Relaxed structures from a DFT study of these cases:
- a 2-atom Ti cluster on bare MgO(100)
- a single Ti adatom on bare MgO(100)
- a 3-atom Ti cluster on bare MgO(100)
- a 4-atom Ti cluster on bare MgO(100)
- a 5-atom Ti cluster on bare MgO(100)
- a 6-atom Ti cluster on bare MgO(100)

They can include metastable forms and reference structures, such as a clean host or a free molecule. Learned potentials proposed many of the starting structures, and made any amorphous part.

A slab (Mg48O48Ti5), relaxed in rev-vdW-DF2 with the first 32 atoms held:
101
Lattice="11.8655 0 0 0 11.8655 0 0 0 22.7" pbc="T T F"
O 1.465 1.476 2
O 4.431 1.476 2
O 7.398 1.476 2
O 10.364 1.476 2
Mg 2.948 2.96 2.04
Mg 5.915 2.96 2.04
Mg 8.881 2.96 2.04
Mg 11.847 2.96 2.04
O 1.465 4.443 2
O 4.431 4.443 2
O 7.398 4.443 2
O 10.364 4.443 2
Mg 2.948 5.926 2.04
Mg 5.915 5.926 2.04
Mg 8.881 5.926 2.04
Mg 11.847 5.926 2.04
O 1.465 7.409 2
O 4.431 7.409 2
O 7.398 7.409 2
O 10.364 7.409 2
Mg 2.948 8.892 2.04
Mg 5.915 8.892 2.04
Mg 8.881 8.892 2.04
Mg 11.847 8.892 2.04
O 1.465 10.376 2
O 4.431 10.376 2
O 7.398 10.376 2
O 10.364 10.376 2
Mg 2.948 11.859 2.04
Mg 5.915 11.859 2.04
Mg 8.881 11.859 2.04
Mg 11.847 11.859 2.04
O 5.918 2.963 4.146
O 8.886 2.967 4.134
Mg 10.362 4.445 4.142
Mg 7.408 4.453 4.135
O 2.948 5.926 4.136
O 5.922 5.931 4.134
O 8.881 5.926 4.136
O 11.84 5.921 4.134
Mg 7.4 7.407 4.142
Mg 10.354 7.399 4.135
O 8.876 8.885 4.134
O 11.844 8.889 4.146
O 8.881 11.859 4.136
Mg 1.453 1.488 4.156
Mg 4.454 1.499 4.151
Mg 7.407 1.478 4.153
Mg 10.361 1.476 4.153
O 2.951 2.938 4.184
O 11.856 2.951 4.156
Mg 1.466 4.446 4.153
Mg 4.433 4.452 4.153
Mg 1.463 7.4 4.153
Mg 4.431 7.406 4.153
O 2.946 8.914 4.184
O 5.905 8.902 4.156
Mg 1.442 10.353 4.151
Mg 4.443 10.364 4.155
Mg 7.401 10.376 4.153
Mg 10.355 10.374 4.153
O 0.003 11.856 4.184
O 2.948 11.859 4.192
O 5.893 11.861 4.184
Mg 2.948 11.86 6.191
O 7.435 1.495 6.256
O 10.351 1.495 6.269
Mg 5.986 3.031 6.252
Mg 8.891 2.966 6.26
Mg 11.816 2.991 6.271
O 10.36 4.447 6.285
O 1.446 4.456 6.269
O 4.45 4.48 6.256
O 7.419 4.464 6.274
Mg 2.948 5.926 6.267
Mg 5.921 5.936 6.26
Mg 8.881 5.926 6.259
Mg 11.841 5.916 6.26
O 1.446 7.372 6.256
O 4.45 7.396 6.269
O 7.402 7.405 6.285
O 10.343 7.388 6.274
Mg 11.776 8.821 6.252
Mg 5.946 8.861 6.27
Mg 8.871 8.886 6.26
O 7.411 10.356 6.269
O 10.327 10.357 6.256
Mg 8.881 11.859 6.267
Mg 11.734 -0.001 6.366
O 1.453 1.488 6.417
O 4.515 1.56 6.389
Mg 2.942 3.073 6.366
Mg 2.954 8.779 6.366
O 1.382 10.292 6.39
O 4.443 10.364 6.419
Mg 6.028 11.853 6.366
Ti 4.361 1.405 8.403
Ti 1.537 10.446 8.403
Ti 1.958 0.984 8.473
Ti 3.94 10.867 8.472
Ti 2.945 11.86 10.543

A slab (Mg48O48Ti6, net moment 4 μB), relaxed in r2SCAN+rVV10 with the first 32 atoms held:
102
Lattice="11.8655 0 0 0 11.8655 0 0 0 22.7" pbc="T T F"
O 1.465 1.476 2
O 4.431 1.476 2
O 7.398 1.476 2
O 10.364 1.476 2
Mg 2.948 2.96 2.04
Mg 5.915 2.96 2.04
Mg 8.881 2.96 2.04
Mg 11.847 2.96 2.04
O 1.465 4.443 2
O 4.431 4.443 2
O 7.398 4.443 2
O 10.364 4.443 2
Mg 2.948 5.926 2.04
Mg 5.915 5.926 2.04
Mg 8.881 5.926 2.04
Mg 11.847 5.926 2.04
O 1.465 7.409 2
O 4.431 7.409 2
O 7.398 7.409 2
O 10.364 7.409 2
Mg 2.948 8.892 2.04
Mg 5.915 8.892 2.04
Mg 8.881 8.892 2.04
Mg 11.847 8.892 2.04
O 1.465 10.376 2
O 4.431 10.376 2
O 7.398 10.376 2
O 10.364 10.376 2
Mg 2.948 11.859 2.04
Mg 5.915 11.859 2.04
Mg 8.881 11.859 2.04
Mg 11.847 11.859 2.04
O 5.908 0.002 4.142
O 8.88 0.007 4.125
Mg 1.465 1.472 4.122
Mg 4.422 1.483 4.105
Mg 7.426 1.502 4.12
Mg 10.382 1.484 4.109
O 2.962 2.934 4.132
O 8.888 2.971 4.109
O 11.857 2.964 4.101
Mg 1.456 4.437 4.109
Mg 4.43 4.439 4.134
Mg 7.402 4.453 4.131
Mg 10.373 4.453 4.109
O 2.941 5.912 4.111
O 5.92 5.944 4.149
O 8.869 5.949 4.131
O 11.839 5.92 4.1
Mg 1.45 7.401 4.112
Mg 4.404 7.38 4.124
Mg 7.407 7.405 4.12
Mg 10.362 7.415 4.125
O 2.948 8.88 4.126
O 5.916 8.892 4.136
O 8.859 8.892 4.147
O 11.839 8.889 4.1
Mg 1.454 10.37 4.121
Mg 4.389 10.361 4.114
Mg 7.438 10.386 4.115
Mg 10.373 10.373 4.121
O 2.97 11.864 4.15
O 11.856 11.862 4.1
O 5.912 2.935 4.153
Mg 5.902 8.905 6.124
Mg 5.916 11.847 6.134
O 1.469 1.481 6.221
O 10.413 1.501 6.181
Mg 2.911 2.972 6.226
Mg 8.957 3.027 6.207
Mg 11.857 2.96 6.198
O 1.444 4.423 6.213
O 4.402 4.403 6.192
O 7.433 4.471 6.189
O 10.387 4.462 6.213
Mg 2.876 5.864 6.219
Mg 8.916 5.921 6.234
Mg 11.838 5.928 6.199
O 1.413 7.383 6.178
O 10.363 7.403 6.217
Mg 11.835 8.885 6.205
O 4.378 10.325 6.239
O 1.425 10.372 6.197
O 7.44 10.441 6.236
O 10.403 10.379 6.19
Mg 11.857 11.862 6.203
Mg 9.014 0.012 6.253
O 7.477 1.552 6.273
Mg 5.925 3.049 6.292
Mg 5.918 5.838 6.317
O 4.365 7.329 6.257
Mg 2.815 8.861 6.277
Mg 8.969 8.911 6.331
Mg 2.857 11.835 6.298
O 7.395 7.457 6.43
O 4.428 1.443 6.471
Ti 7.343 1.395 8.291
Ti 4.524 7.448 8.289
Ti 4.698 10.033 8.319
Ti 7.089 10.685 8.314
Ti 5.008 1.002 8.448
Ti 6.778 7.906 8.431

A slab (Mg48O48Ti6, net moment 6 μB), relaxed in r2SCAN+rVV10 with the first 32 atoms held:
102
Lattice="11.8655 0 0 0 11.8655 0 0 0 22.7" pbc="T T F"
O 1.465 1.476 2
O 4.431 1.476 2
O 7.398 1.476 2
O 10.364 1.476 2
Mg 2.948 2.96 2.04
Mg 5.915 2.96 2.04
Mg 8.881 2.96 2.04
Mg 11.847 2.96 2.04
O 1.465 4.443 2
O 4.431 4.443 2
O 7.398 4.443 2
O 10.364 4.443 2
Mg 2.948 5.926 2.04
Mg 5.915 5.926 2.04
Mg 8.881 5.926 2.04
Mg 11.847 5.926 2.04
O 1.465 7.409 2
O 4.431 7.409 2
O 7.398 7.409 2
O 10.364 7.409 2
Mg 2.948 8.892 2.04
Mg 5.915 8.892 2.04
Mg 8.881 8.892 2.04
Mg 11.847 8.892 2.04
O 1.465 10.376 2
O 4.431 10.376 2
O 7.398 10.376 2
O 10.364 10.376 2
Mg 2.948 11.859 2.04
Mg 5.915 11.859 2.04
Mg 8.881 11.859 2.04
Mg 11.847 11.859 2.04
O 11.853 -0.001 4.1
Mg 1.459 1.475 4.109
Mg 4.436 1.481 4.133
Mg 7.402 1.489 4.12
Mg 10.373 1.486 4.101
O 2.951 2.96 4.119
O 5.903 2.967 4.128
O 8.894 2.957 4.092
O 11.848 2.954 4.098
Mg 1.451 4.434 4.107
Mg 4.431 4.433 4.132
Mg 7.407 4.436 4.117
Mg 10.364 4.443 4.111
O 2.951 5.915 4.135
O 8.873 5.943 4.123
O 11.842 5.923 4.097
Mg 1.446 7.412 4.112
Mg 4.406 7.382 4.137
Mg 7.416 7.399 4.125
Mg 10.364 7.408 4.12
O 8.861 8.897 4.147
O 11.846 8.898 4.1
Mg 1.459 10.377 4.119
Mg 4.42 10.387 4.101
Mg 7.421 10.397 4.126
Mg 10.373 10.38 4.112
O 2.961 11.843 4.13
O 8.883 11.861 4.111
O 5.905 5.938 4.174
O 2.969 8.897 4.151
O 5.909 8.894 4.151
O 5.912 11.833 4.154
O 7.452 4.418 6.145
Mg 5.894 8.886 6.129
Mg 2.91 0.022 6.226
Mg 8.95 0.062 6.189
O 1.448 1.468 6.216
O 4.412 1.472 6.202
O 7.433 1.499 6.191
O 10.385 1.493 6.209
Mg 2.893 2.904 6.208
Mg 8.9 2.968 6.195
Mg 11.838 2.961 6.194
O 1.425 4.419 6.178
O 10.376 4.435 6.215
Mg 2.793 5.917 6.225
Mg 11.823 5.922 6.2
O 1.409 7.416 6.18
O 10.38 7.395 6.195
Mg 11.84 8.896 6.202
O 1.45 10.396 6.207
O 10.399 10.401 6.189
Mg 11.851 11.864 6.194
Mg 5.922 0.11 6.293
Mg 5.975 2.932 6.282
Mg 6.007 5.819 6.322
Mg 8.932 5.883 6.251
O 4.355 7.371 6.273
O 7.415 7.437 6.346
Mg 2.822 8.903 6.287
Mg 9.012 8.901 6.288
O 7.464 10.448 6.294
O 4.398 4.382 6.354
O 4.422 10.364 6.431
Ti 4.466 7.247 8.281
Ti 7.036 7.847 8.34
Ti 7.301 10.294 8.302
Ti 4.268 4.658 8.379
Ti 4.935 9.974 8.421
Ti 6.088 5.496 9.457

A slab (Mg48O48Ti6, net moment 2 μB), relaxed in r2SCAN+rVV10 with the first 32 atoms held:
102
Lattice="11.8655 0 0 0 11.8655 0 0 0 22.7" pbc="T T F"
O 1.465 1.476 2
O 4.431 1.476 2
O 7.398 1.476 2
O 10.364 1.476 2
Mg 2.948 2.96 2.04
Mg 5.915 2.96 2.04
Mg 8.881 2.96 2.04
Mg 11.847 2.96 2.04
O 1.465 4.443 2
O 4.431 4.443 2
O 7.398 4.443 2
O 10.364 4.443 2
Mg 2.948 5.926 2.04
Mg 5.915 5.926 2.04
Mg 8.881 5.926 2.04
Mg 11.847 5.926 2.04
O 1.465 7.409 2
O 4.431 7.409 2
O 7.398 7.409 2
O 10.364 7.409 2
Mg 2.948 8.892 2.04
Mg 5.915 8.892 2.04
Mg 8.881 8.892 2.04
Mg 11.847 8.892 2.04
O 1.465 10.376 2
O 4.431 10.376 2
O 7.398 10.376 2
O 10.364 10.376 2
Mg 2.948 11.859 2.04
Mg 5.915 11.859 2.04
Mg 8.881 11.859 2.04
Mg 11.847 11.859 2.04
O 5.913 -0.001 4.105
O 8.872 0.004 4.101
Mg 1.462 1.478 4.119
Mg 4.442 1.483 4.104
Mg 7.396 1.478 4.11
Mg 10.358 1.481 4.114
O 2.957 2.955 4.104
O 5.917 2.958 4.105
O 8.876 2.962 4.107
O 11.846 2.961 4.108
Mg 1.473 4.431 4.114
Mg 4.441 4.434 4.109
Mg 7.39 4.433 4.104
Mg 10.363 4.436 4.121
O 2.946 5.929 4.123
O 5.918 5.918 4.105
O 8.888 5.929 4.119
Mg 4.442 7.402 4.117
Mg 7.396 7.413 4.119
Mg 10.358 7.407 4.128
O 5.913 8.892 4.107
O 8.89 8.883 4.133
Mg 1.466 10.382 4.127
Mg 4.439 10.377 4.118
Mg 7.394 10.381 4.114
Mg 10.348 10.39 4.123
O 11.857 11.85 4.134
O 2.943 11.851 4.122
O 11.848 5.946 4.162
Mg 1.467 7.408 4.156
O 2.926 8.894 4.165
O 11.855 8.885 4.206
Mg 8.859 0.014 6.197
Mg 3.014 0.065 6.18
O 1.471 1.488 6.209
O 4.448 1.491 6.214
O 7.394 1.48 6.224
O 10.346 1.501 6.216
Mg 11.85 2.947 6.207
Mg 2.955 2.953 6.199
Mg 5.919 2.956 6.196
Mg 8.876 2.952 6.199
O 1.495 4.404 6.197
O 4.448 4.427 6.219
O 7.384 4.427 6.213
O 10.349 4.422 6.207
Mg 3.013 5.86 6.196
Mg 5.92 5.921 6.201
Mg 8.807 5.865 6.175
O 4.466 7.381 6.205
O 7.383 7.404 6.206
Mg 5.929 8.891 6.207
O 4.457 10.39 6.194
O 7.376 10.393 6.215
O 10.31 10.431 6.167
Mg 5.923 11.863 6.199
Mg 11.783 0.073 6.258
Mg 0.019 5.784 6.267
Mg 3.089 8.865 6.271
Mg 8.804 8.951 6.264
Mg 11.73 9.007 6.309
O 1.536 7.344 6.371
O 10.278 7.364 6.37
O 1.498 10.461 6.386
Ti 10.51 7.275 8.357
Ti 1.2 7.687 8.376
Ti 1.585 10.289 8.359
Ti 11.338 9.414 9.391
Ti 11.812 7.199 10.713
Ti 1.678 8.778 10.75

A slab (Mg48O48Ti6, net moment 4 μB), relaxed in r2SCAN+rVV10 with the first 32 atoms held:
102
Lattice="11.8655 0 0 0 11.8655 0 0 0 22.7" pbc="T T F"
O 1.465 1.476 2
O 4.431 1.476 2
O 7.398 1.476 2
O 10.364 1.476 2
Mg 2.948 2.96 2.04
Mg 5.915 2.96 2.04
Mg 8.881 2.96 2.04
Mg 11.847 2.96 2.04
O 1.465 4.443 2
O 4.431 4.443 2
O 7.398 4.443 2
O 10.364 4.443 2
Mg 2.948 5.926 2.04
Mg 5.915 5.926 2.04
Mg 8.881 5.926 2.04
Mg 11.847 5.926 2.04
O 1.465 7.409 2
O 4.431 7.409 2
O 7.398 7.409 2
O 10.364 7.409 2
Mg 2.948 8.892 2.04
Mg 5.915 8.892 2.04
Mg 8.881 8.892 2.04
Mg 11.847 8.892 2.04
O 1.465 10.376 2
O 4.431 10.376 2
O 7.398 10.376 2
O 10.364 10.376 2
Mg 2.948 11.859 2.04
Mg 5.915 11.859 2.04
Mg 8.881 11.859 2.04
Mg 11.847 11.859 2.04
Mg 1.465 1.482 4.121
Mg 4.438 1.487 4.11
Mg 7.391 1.486 4.111
Mg 10.364 1.481 4.122
O 2.953 2.961 4.108
O 5.914 2.964 4.108
O 8.876 2.962 4.107
O 11.848 2.961 4.104
Mg 1.469 4.443 4.109
Mg 4.432 4.443 4.112
Mg 7.396 4.443 4.112
Mg 10.36 4.443 4.109
O 2.953 5.924 4.108
O 5.914 5.922 4.108
O 8.875 5.923 4.107
O 11.848 5.924 4.104
Mg 1.464 7.404 4.123
Mg 4.437 7.4 4.111
Mg 7.392 7.399 4.111
Mg 10.365 7.405 4.123
O 2.938 8.9 4.133
O 5.914 8.89 4.113
O 8.891 8.901 4.133
Mg 1.46 10.374 4.139
Mg 4.434 10.375 4.12
Mg 7.397 10.376 4.122
Mg 10.37 10.375 4.134
O 2.938 11.851 4.131
O 5.914 11.861 4.113
O 8.891 11.85 4.134
O 11.848 8.918 4.185
O 11.848 11.834 4.186
Mg 3.015 0.064 6.195
Mg 8.813 0.067 6.208
O 1.487 1.516 6.196
O 4.448 1.494 6.217
O 7.38 1.495 6.217
O 10.343 1.519 6.191
Mg 2.951 2.977 6.197
Mg 5.915 2.967 6.197
Mg 8.877 2.977 6.199
Mg 11.847 2.99 6.186
O 1.465 4.442 6.222
O 4.432 4.443 6.228
O 7.396 4.443 6.228
O 10.364 4.442 6.223
Mg 2.951 5.909 6.198
Mg 5.915 5.919 6.197
Mg 8.878 5.909 6.199
Mg 11.847 5.897 6.188
O 1.487 7.369 6.195
O 4.448 7.392 6.217
O 7.379 7.391 6.217
O 10.343 7.367 6.188
Mg 3.013 8.82 6.204
Mg 8.814 8.817 6.206
Mg 5.914 8.891 6.206
O 4.436 10.376 6.224
O 7.391 10.375 6.223
Mg 5.915 11.86 6.206
Mg 11.849 0.146 6.334
Mg 11.85 8.738 6.346
O 1.551 10.377 6.414
O 10.288 10.377 6.414
Ti 1.453 10.399 8.404
Ti 10.403 10.377 8.386
Ti 0.005 8.901 9.737
Ti 11.837 0.047 9.768
Ti 1.244 10.433 11.335
Ti 10.333 10.449 11.297

A slab (Mg48O48Ti6, net moment 6 μB), relaxed in r2SCAN+rVV10 with the first 32 atoms held:
102
Lattice="11.8655 0 0 0 11.8655 0 0 0 22.7" pbc="T T F"
O 1.465 1.476 2
O 4.431 1.476 2
O 7.398 1.476 2
O 10.364 1.476 2
Mg 2.948 2.96 2.04
Mg 5.915 2.96 2.04
Mg 8.881 2.96 2.04
Mg 11.847 2.96 2.04
O 1.465 4.443 2
O 4.431 4.443 2
O 7.398 4.443 2
O 10.364 4.443 2
Mg 2.948 5.926 2.04
Mg 5.915 5.926 2.04
Mg 8.881 5.926 2.04
Mg 11.847 5.926 2.04
O 1.465 7.409 2
O 4.431 7.409 2
O 7.398 7.409 2
O 10.364 7.409 2
Mg 2.948 8.892 2.04
Mg 5.915 8.892 2.04
Mg 8.881 8.892 2.04
Mg 11.847 8.892 2.04
O 1.465 10.376 2
O 4.431 10.376 2
O 7.398 10.376 2
O 10.364 10.376 2
Mg 2.948 11.859 2.04
Mg 5.915 11.859 2.04
Mg 8.881 11.859 2.04
Mg 11.847 11.859 2.04
Mg 1.457 1.491 4.111
Mg 4.428 1.488 4.119
Mg 7.395 1.478 4.124
Mg 10.359 1.485 4.111
O 2.945 2.969 4.098
O 5.918 2.951 4.098
O 8.886 2.951 4.1
O 11.842 2.969 4.1
Mg 1.468 4.442 4.124
Mg 4.435 4.431 4.119
Mg 7.406 4.428 4.111
Mg 10.37 4.434 4.111
O 0.005 5.939 4.13
O 2.944 5.95 4.149
O 5.926 5.928 4.126
O 8.892 5.921 4.113
Mg 1.457 7.4 4.101
Mg 4.445 7.37 4.115
Mg 7.424 7.381 4.126
Mg 10.37 7.406 4.134
O 2.943 8.885 4.138
O 5.919 8.899 4.138
Mg 1.439 10.403 4.126
Mg 4.418 10.415 4.114
Mg 7.406 10.385 4.103
Mg 10.358 10.379 4.133
O 5.918 11.835 4.149
O 8.858 11.846 4.13
O 2.937 11.856 4.127
O 11.836 11.863 4.114
O 0.005 8.887 4.152
O 8.858 8.897 4.151
Mg 2.952 8.896 6.129
Mg 5.911 8.888 6.128
Mg 8.897 0.033 6.231
Mg 11.79 0.064 6.224
O 1.44 1.526 6.177
O 4.43 1.516 6.187
O 7.403 1.475 6.219
O 10.347 1.498 6.212
Mg 2.943 2.968 6.204
Mg 5.92 2.951 6.204
Mg 8.881 2.952 6.201
Mg 11.848 2.967 6.201
O 1.46 4.444 6.219
O 4.433 4.403 6.187
O 7.423 4.394 6.177
O 10.381 4.421 6.212
Mg 8.939 5.856 6.223
Mg 11.831 5.886 6.232
O 4.484 7.369 6.239
O 10.397 7.38 6.19
O 4.378 10.416 6.239
O 10.332 10.404 6.189
Mg 2.923 0.129 6.273
Mg 5.89 0.087 6.296
Mg 2.973 5.832 6.296
Mg 5.939 5.79 6.274
O 7.464 7.349 6.268
Mg 8.971 8.879 6.304
Mg 11.757 8.906 6.304
O 1.399 10.436 6.268
O 1.497 7.395 6.461
O 7.366 10.389 6.458
Ti 7.265 7.492 8.309
Ti 4.765 7.68 8.301
Ti 4.102 10.109 8.298
Ti 1.596 10.292 8.311
Ti 1.898 7.944 8.433
Ti 6.961 9.84 8.433

A slab (Mg48O48Ti6, net moment 2 μB), relaxed in r2SCAN+rVV10 with the first 32 atoms held:
102
Lattice="11.8655 0 0 0 11.8655 0 0 0 22.7" pbc="T T F"
O 1.465 1.476 2
O 4.431 1.476 2
O 7.398 1.476 2
O 10.364 1.476 2
Mg 2.948 2.96 2.04
Mg 5.915 2.96 2.04
Mg 8.881 2.96 2.04
Mg 11.847 2.96 2.04
O 1.465 4.443 2
O 4.431 4.443 2
O 7.398 4.443 2
O 10.364 4.443 2
Mg 2.948 5.926 2.04
Mg 5.915 5.926 2.04
Mg 8.881 5.926 2.04
Mg 11.847 5.926 2.04
O 1.465 7.409 2
O 4.431 7.409 2
O 7.398 7.409 2
O 10.364 7.409 2
Mg 2.948 8.892 2.04
Mg 5.915 8.892 2.04
Mg 8.881 8.892 2.04
Mg 11.847 8.892 2.04
O 1.465 10.376 2
O 4.431 10.376 2
O 7.398 10.376 2
O 10.364 10.376 2
Mg 2.948 11.859 2.04
Mg 5.915 11.859 2.04
Mg 8.881 11.859 2.04
Mg 11.847 11.859 2.04
Mg 1.471 1.475 4.121
Mg 4.425 1.48 4.118
Mg 7.387 1.487 4.125
Mg 10.394 1.498 4.13
O 5.924 2.949 4.125
O 8.879 2.942 4.146
O 2.956 2.969 4.102
O 11.851 2.966 4.115
Mg 4.427 4.445 4.112
Mg 7.394 4.448 4.115
Mg 1.475 4.452 4.107
Mg 10.37 4.45 4.122
O 2.948 5.927 4.106
O 5.905 5.922 4.102
O 8.881 5.925 4.108
O 11.853 5.93 4.107
Mg 1.467 7.408 4.115
Mg 4.418 7.399 4.105
Mg 7.393 7.396 4.117
Mg 10.369 7.404 4.122
O 2.945 8.885 4.105
O 5.914 8.892 4.117
O 11.838 8.899 4.128
Mg 1.462 10.381 4.128
Mg 4.418 10.372 4.119
Mg 7.378 10.356 4.118
Mg 10.384 10.366 4.134
O 2.954 11.858 4.105
O 8.874 8.912 4.154
O 5.937 11.855 4.153
O 8.879 11.855 4.161
O 11.825 11.861 4.157
Mg 8.907 0.009 6.142
O 1.515 1.501 6.18
O 4.424 1.496 6.212
Mg 0.063 3.019 6.198
Mg 2.958 2.966 6.199
Mg 5.88 2.996 6.21
O 4.427 4.448 6.225
O 1.486 4.464 6.213
O 7.375 4.458 6.2
O 10.381 4.471 6.212
Mg 2.946 5.926 6.199
Mg 5.906 5.915 6.196
Mg 8.88 5.92 6.21
Mg 11.853 5.932 6.204
O 1.471 7.403 6.224
O 4.412 7.39 6.217
O 7.375 7.372 6.196
O 10.379 7.39 6.211
Mg 5.84 8.818 6.185
Mg 0.025 8.858 6.224
Mg 2.937 8.889 6.202
O 1.486 10.358 6.204
O 4.403 10.358 6.204
Mg 2.948 11.86 6.203
Mg 5.801 0.008 6.273
O 10.419 1.575 6.299
Mg 8.861 3.075 6.261
Mg 8.877 8.76 6.27
O 10.361 10.337 6.344
Mg 0.112 0.008 6.381
O 7.385 1.481 6.353
O 7.308 10.299 6.352
Ti 10.255 1.515 8.35
Ti 7.484 10.489 8.332
Ti 7.909 1.001 8.417
Ti 9.968 10.717 8.38
Ti 11.858 0.053 9.735
Ti 9.158 0.101 10.485

A slab (Mg48O48Ti6, net moment 6 μB), relaxed in PBEsol with the first 32 atoms held:
102
Lattice="11.8655 0 0 0 11.8655 0 0 0 22.7" pbc="T T F"
O 1.465 1.476 2
O 4.431 1.476 2
O 7.398 1.476 2
O 10.364 1.476 2
Mg 2.948 2.96 2.04
Mg 5.915 2.96 2.04
Mg 8.881 2.96 2.04
Mg 11.847 2.96 2.04
O 1.465 4.443 2
O 4.431 4.443 2
O 7.398 4.443 2
O 10.364 4.443 2
Mg 2.948 5.926 2.04
Mg 5.915 5.926 2.04
Mg 8.881 5.926 2.04
Mg 11.847 5.926 2.04
O 1.465 7.409 2
O 4.431 7.409 2
O 7.398 7.409 2
O 10.364 7.409 2
Mg 2.948 8.892 2.04
Mg 5.915 8.892 2.04
Mg 8.881 8.892 2.04
Mg 11.847 8.892 2.04
O 1.465 10.376 2
O 4.431 10.376 2
O 7.398 10.376 2
O 10.364 10.376 2
Mg 2.948 11.859 2.04
Mg 5.915 11.859 2.04
Mg 8.881 11.859 2.04
Mg 11.847 11.859 2.04
Mg 1.46 1.493 4.125
Mg 4.43 1.485 4.137
Mg 7.389 1.473 4.142
Mg 10.355 1.484 4.125
O 2.944 2.968 4.112
O 5.919 2.951 4.112
O 8.886 2.951 4.115
O 11.842 2.968 4.114
Mg 1.473 4.446 4.142
Mg 4.433 4.434 4.137
Mg 7.403 4.426 4.126
Mg 10.374 4.435 4.125
O 0.005 5.941 4.149
O 5.931 5.928 4.14
O 8.895 5.922 4.128
Mg 1.459 7.399 4.112
Mg 4.445 7.364 4.123
Mg 7.426 7.381 4.134
O 2.942 8.888 4.138
O 5.921 8.896 4.138
Mg 1.437 10.403 4.134
Mg 4.418 10.421 4.122
Mg 7.404 10.386 4.112
O 8.858 11.844 4.15
O 2.932 11.857 4.141
O 11.834 11.863 4.128
O 2.945 5.95 4.163
Mg 10.373 7.41 4.157
O 0.004 8.889 4.174
O 8.859 8.896 4.174
Mg 10.355 10.374 4.157
O 5.918 11.834 4.164
Mg 2.952 8.895 6.123
Mg 5.912 8.889 6.123
Mg 11.787 0.069 6.23
O 1.436 1.526 6.213
O 4.428 1.519 6.217
O 10.346 1.499 6.249
Mg 5.919 2.948 6.23
Mg 8.881 2.949 6.224
Mg 2.943 2.972 6.23
Mg 11.847 2.97 6.224
O 4.434 4.4 6.217
O 7.426 4.393 6.214
O 10.382 4.42 6.249
Mg 8.942 5.85 6.23
O 10.399 7.371 6.237
O 10.33 10.414 6.237
Mg 8.883 0.029 6.27
Mg 2.928 0.133 6.313
O 7.403 1.475 6.251
O 1.459 4.444 6.251
Mg 5.933 5.786 6.314
Mg 11.846 5.89 6.27
O 7.475 7.338 6.307
O 4.502 7.374 6.254
O 1.387 10.446 6.306
O 4.361 10.412 6.254
Mg 5.886 0.084 6.369
Mg 2.977 5.837 6.367
Mg 8.967 8.892 6.366
Mg 11.761 8.892 6.364
O 1.521 7.415 6.503
O 7.342 10.37 6.505
Ti 7.295 7.499 8.31
Ti 4.764 7.748 8.287
Ti 4.104 10.04 8.284
Ti 1.563 10.279 8.309
Ti 2.011 8.03 8.452
Ti 6.848 9.759 8.454

A slab (Mg48O48Ti6, net moment 6 μB), relaxed in rev-vdW-DF2 with the first 32 atoms held:
102
Lattice="11.8655 0 0 0 11.8655 0 0 0 22.7" pbc="T T F"
O 1.465 1.476 2
O 4.431 1.476 2
O 7.398 1.476 2
O 10.364 1.476 2
Mg 2.948 2.96 2.04
Mg 5.915 2.96 2.04
Mg 8.881 2.96 2.04
Mg 11.847 2.96 2.04
O 1.465 4.443 2
O 4.431 4.443 2
O 7.398 4.443 2
O 10.364 4.443 2
Mg 2.948 5.926 2.04
Mg 5.915 5.926 2.04
Mg 8.881 5.926 2.04
Mg 11.847 5.926 2.04
O 1.465 7.409 2
O 4.431 7.409 2
O 7.398 7.409 2
O 10.364 7.409 2
Mg 2.948 8.892 2.04
Mg 5.915 8.892 2.04
Mg 8.881 8.892 2.04
Mg 11.847 8.892 2.04
O 1.465 10.376 2
O 4.431 10.376 2
O 7.398 10.376 2
O 10.364 10.376 2
Mg 2.948 11.859 2.04
Mg 5.915 11.859 2.04
Mg 8.881 11.859 2.04
Mg 11.847 11.859 2.04
Mg 1.46 1.493 4.141
Mg 10.355 1.485 4.14
O 2.944 2.967 4.129
O 5.918 2.952 4.129
O 8.886 2.952 4.131
O 11.842 2.967 4.131
Mg 7.402 4.427 4.142
Mg 10.373 4.434 4.14
O 8.894 5.923 4.144
Mg 1.459 7.399 4.125
Mg 4.444 7.368 4.142
Mg 7.424 7.383 4.15
Mg 1.438 10.402 4.15
Mg 4.419 10.417 4.141
Mg 7.404 10.386 4.125
O 11.834 11.862 4.144
Mg 4.43 1.485 4.153
Mg 7.39 1.474 4.158
Mg 1.472 4.445 4.158
Mg 4.433 4.434 4.154
O 0.004 5.941 4.166
O 5.929 5.93 4.156
O 2.945 5.951 4.179
Mg 10.373 7.41 4.174
O 0.004 8.889 4.189
O 2.943 8.889 4.163
O 5.921 8.896 4.163
O 8.858 8.896 4.189
Mg 10.356 10.375 4.174
O 5.918 11.834 4.179
O 8.858 11.844 4.166
O 2.933 11.855 4.157
O 1.438 1.521 6.239
O 4.428 1.514 6.247
O 4.433 4.405 6.247
O 7.425 4.398 6.24
Mg 2.95 8.896 6.166
Mg 5.915 8.888 6.166
Mg 8.882 0.028 6.304
Mg 2.927 0.126 6.338
Mg 11.788 0.066 6.26
O 7.402 1.475 6.277
O 10.346 1.497 6.277
Mg 5.919 2.949 6.268
Mg 2.943 2.97 6.267
Mg 8.881 2.95 6.262
Mg 11.847 2.969 6.261
O 1.461 4.444 6.277
O 10.382 4.422 6.277
Mg 5.933 5.794 6.342
Mg 8.94 5.853 6.259
Mg 11.846 5.891 6.305
O 7.471 7.342 6.342
O 4.497 7.375 6.294
O 10.398 7.374 6.269
O 1.391 10.442 6.341
O 4.366 10.412 6.295
O 10.33 10.41 6.27
Mg 5.89 0.08 6.392
Mg 2.973 5.841 6.391
Mg 8.962 8.89 6.391
Mg 11.766 8.892 6.391
O 1.516 7.415 6.534
O 7.348 10.369 6.536
Ti 7.303 7.488 8.382
Ti 4.765 7.741 8.359
Ti 4.106 10.051 8.353
Ti 1.55 10.286 8.381
Ti 1.996 8.029 8.52
Ti 6.864 9.765 8.523
